Relaxed surfaces of MgHf3N4 (Pm-3m)

Miller indices refer to the conventional cell with roughly a = 4.5 Å. A slab's termination, or an adsorbate's site, needn't be the most stable one. Unless it was free, the lattice is the bulk crystal's, which may come from another functional.

A (100) slab with OH added as an adsorbate (HHf12Mg4N16O), relaxed in RPBE with the first 16 atoms held:
34
Lattice="4.5379 4.5379 0 -4.5379 4.5379 0 0 0 21.8069" pbc="T T F"
N 0 0 6.238
N -2.269 2.269 6.164
N 2.269 2.269 6.164
N 0 4.538 6.238
Hf 0 2.269 6.392
Hf -2.269 4.538 6.392
Hf 2.269 4.538 6.392
Hf 0 6.807 6.392
Mg 0 0 8.519
Hf -2.269 2.269 8.519
N 0 2.269 8.519
Hf 2.269 2.269 8.519
N -2.269 4.538 8.519
Mg 0 4.538 8.519
N 2.269 4.538 8.519
N 0 6.807 8.519
N 0.001 0.001 10.74
N 0 4.537 10.74
Hf 0.027 2.269 10.797
Hf 2.27 4.514 10.797
Hf -2.268 4.561 10.795
Hf -0.025 6.807 10.795
N -2.268 2.269 10.883
N 2.27 2.27 10.881
N -0.01 2.271 13.014
N -2.269 4.517 13.001
N 2.269 4.561 13.002
N 0.016 6.808 13.006
Hf 2.266 6.807 12.988
Mg -4.536 4.537 13.058
Mg -0.002 4.541 13.056
Hf 2.271 2.272 13.311
O -2.231 6.809 15.3
H 1.668 2.274 16.02

A (100) slab with OH added as an adsorbate (HHf12Mg4N16O), relaxed in RPBE with the first 16 atoms held:
34
Lattice="4.5379 4.5379 0 -4.5379 4.5379 0 0 0 21.8069" pbc="T T F"
Mg 0 0 6.256
N 0 2.269 6.275
N -2.269 4.538 6.275
Mg 0 4.538 6.256
N 2.269 4.538 6.275
N 0 6.807 6.275
Hf -2.269 2.269 6.36
Hf 2.269 2.269 6.36
N 0 0 8.519
N -2.269 2.269 8.519
Hf 0 2.269 8.519
N 2.269 2.269 8.519
Hf -2.269 4.538 8.519
N 0 4.538 8.519
Hf 2.269 4.538 8.519
Hf 0 6.807 8.519
N 0 2.268 10.838
Hf 2.269 2.321 10.753
N -2.269 4.537 10.825
Mg 0.024 4.537 10.782
Mg 4.514 4.537 10.782
N 0 6.806 10.838
Hf 2.269 6.753 10.756
N 2.269 4.538 10.851
Hf 0.002 2.268 12.932
Hf -2.269 4.537 12.904
Hf -0.002 6.806 12.932
N -2.269 2.283 13.104
N -4.511 4.538 13.056
N -0.027 4.538 13.056
N -2.269 6.79 13.094
Hf 2.269 4.537 13.273
O 2.27 4.485 15.279
H 2.264 5.134 15.991
